Relaxed surfaces of Sr2LuPaO6 (P21/c)

Miller indices refer to the conventional cell with roughly a = 5.9 Å, b = 6.0 Å, c = 10.3 Å, beta = 124.8°. A slab's termination, or an adsorbate's site, needn't be the most stable one. Unless it was free, the lattice is the bulk crystal's, which may come from another functional.

A (001) slab (4 Lu, 24 O, 4 Pa and 8 Sr atoms), relaxed in r2SCAN with the first 20 atoms held:
40
Lattice="5.9397 0 0 0 6.0632 0 0 0 30.781" pbc="T T F"
O 5.327 0.217 12.019
Sr 0.038 2.769 11.995
O 3.522 3.249 11.981
Sr 2.871 5.801 12.005
O 1.71 1.226 13.685
O 1.165 4.293 13.662
Pa 5.904 0 14.115
Lu 2.934 3.032 14.115
O 4.157 4.837 14.546
O 4.702 1.77 14.569
Sr 2.996 0.262 16.226
O 2.345 2.814 16.25
Sr 5.829 3.294 16.235
O 0.54 5.846 16.212
O 4.668 1.805 17.916
O 4.123 4.802 17.892
Lu 5.891 0 18.346
Pa 2.922 3.032 18.346
O 1.72 1.261 18.8
O 1.175 4.258 18.777
O 2.44 2.769 7.837
O 0.499 5.769 7.781
Sr 2.754 0.272 7.94
Sr 0.089 3.422 7.943
O 4.077 4.874 9.438
O 4.804 1.912 9.499
Lu 5.884 0.03 9.83
Pa 2.981 3.034 9.882
O 1.832 1.17 10.243
O 1.149 4.192 10.238
O 5.359 0.166 20.502
Sr 0.03 2.811 20.541
O 3.479 3.204 20.46
Sr 2.845 5.864 20.555
O 1.532 1.365 22.139
O 1.246 4.451 22.126
Lu 2.979 3.029 22.462
Pa 5.834 0.005 22.586
O 4.638 1.705 22.807
O 4.191 4.818 22.786

A (10-1) slab (4 Lu, 24 O, 4 Pa and 8 Sr atoms), relaxed in r2SCAN:
40
Lattice="6.0632 0 0 0 8.4618 0 0 0 26.8588" pbc="T T F"
O 1.943 4.256 8.151
O 2.113 8.372 8.175
O 5.76 2.087 8.43
Sr 3.197 1.979 8.733
Sr 3.184 6.395 8.915
Lu 0.253 0.039 9.038
Pa 0.102 4.14 8.969
O 5.813 6.333 9.134
O 4.353 3.921 10.1
O 4.295 0.316 10.285
O 1.078 3.868 10.834
O 1.109 0.364 10.924
O 2.743 6.354 11.322
Sr 5.744 2.109 11.928
Lu 2.989 4.235 11.914
Sr 0.183 6.337 11.947
Pa 3.003 8.437 11.961
O 3.214 2.104 12.483
O 4.808 4.653 13.14
O 4.755 7.957 13.188
O 1.723 4.711 13.671
O 1.776 8.014 13.719
O 0.183 2.101 14.376
Sr 2.712 2.096 14.931
Pa 6.034 4.23 14.898
Sr 3.214 6.33 14.911
Lu 6.021 8.432 14.944
O 5.774 6.313 15.537
O 4.14 3.841 15.935
O 4.11 0.337 16.025
O 1.263 3.889 16.573
O 1.321 0.284 16.759
O 2.782 6.334 17.725
Lu 3.284 4.167 17.821
Pa 3.133 0.065 17.889
Sr 0.153 6.272 17.943
Sr 0.166 2.226 18.126
O 2.728 2.119 18.429
O 5.144 4.295 18.684
O 4.974 8.411 18.708

A (11-1) slab (6 Lu, 36 O, 6 Pa and 12 Sr atoms), relaxed in r2SCAN with the first 20 atoms held:
60
Lattice="8.4618 0 0 -0.0169 8.4878 0 0 0 26.9081" pbc="T T F"
O 6.342 8.148 11.993
O 0.41 6.303 12.173
O 3.757 6.261 12.179
O 2.119 3.594 12.297
Pa 4.214 4.157 12.561
Lu 8.445 4.157 12.561
Lu 4.205 8.4 12.561
Pa 8.436 8.4 12.561
O 6.309 4.719 12.825
O 8.018 2.01 12.95
O 4.671 2.052 12.943
O 2.086 0.165 13.129
Sr 2.094 2.226 14.548
Sr 2.095 6.374 14.45
O 0.432 4.494 14.708
O 3.779 4.502 14.666
O 4.632 7.968 14.699
O 7.979 7.975 14.657
Sr 6.334 1.756 14.817
Sr 6.316 6.095 14.915
O 6.367 4.214 7.936
O 3.973 2.045 8.173
O 0.199 2.143 8.166
O 2.133 8.158 8.171
Pa 8.405 4.21 8.315
Pa 4.198 8.459 8.33
Lu 4.278 4.178 8.434
Lu 0.008 0.003 8.458
O 6.3 0.124 8.752
O 2.059 4.354 8.779
O 8.306 6.301 8.797
O 4.338 6.371 8.803
Sr 2.124 2.171 10.155
Sr 2.099 6.458 10.235
O 3.843 0.319 10.412
O 4.662 3.819 10.439
O 8.002 3.864 10.396
O 0.414 0.357 10.458
Sr 6.333 6.162 10.457
Sr 6.335 1.908 10.586
O 6.371 3.786 16.324
O 3.684 1.921 16.487
O 0.475 1.988 16.472
O 2.086 7.71 16.535
Pa 0.025 4.096 16.823
Pa 4.198 8.29 16.802
Lu 8.392 8.348 16.839
Lu 4.174 4.053 16.874
O 6.301 0.456 17.037
O 4.746 6.192 17.12
O 8.002 6.186 17.251
O 2.079 4.404 17.491
Sr 2.079 1.943 18.629
Sr 1.887 6.66 18.725
O 3.731 0.01 18.853
O 0.446 0.142 18.907
Sr 6.377 1.94 18.934
O 4.777 3.702 18.917
O 7.971 3.742 18.887
Sr 6.239 5.588 18.911

A (010) slab (4 Lu, 24 O, 4 Pa and 8 Sr atoms), relaxed in r2SCAN:
40
Lattice="5.9397 0 0 0.0241 8.4617 0 0 0 27.1175" pbc="T T F"
O 4.09 4.108 8.122
O 3.942 0.119 8.183
O 0.546 2.122 8.771
Sr 3.134 6.455 8.856
Pa 5.897 4.183 9.003
Lu 5.766 0.091 9.11
Sr 2.973 2.061 9.151
O 5.61 6.328 9.184
O 1.736 4.566 10.13
O 1.79 8.031 10.314
O 4.852 3.837 10.845
O 4.822 0.399 10.96
O 2.419 2.097 11.809
Sr 0.115 6.356 11.762
Lu 2.99 4.211 11.998
Pa 2.963 0.013 12.056
O 3.549 6.358 12.162
Sr 5.907 2.137 12.361
O 1.201 4.64 13.256
O 1.252 8.033 13.305
O 4.21 3.802 13.812
O 4.159 0.409 13.861
Sr 2.95 6.368 14.757
O 0.567 2.127 14.955
Pa 5.945 4.244 15.061
Lu 0.033 8.442 15.119
O 5.401 6.328 15.308
Sr 3.073 2.126 15.356
O 1.864 4.63 16.158
O 1.894 8.067 16.272
O 4.748 3.8 16.803
O 4.694 0.335 16.988
O 2.628 2.098 17.934
Lu 2.808 4.322 18.007
Sr 5.955 6.292 17.966
Pa 2.939 8.413 18.114
Sr 0.152 2.224 18.261
O 3.528 6.353 18.346
O 0.984 4.35 18.935
O 1.132 8.339 18.995
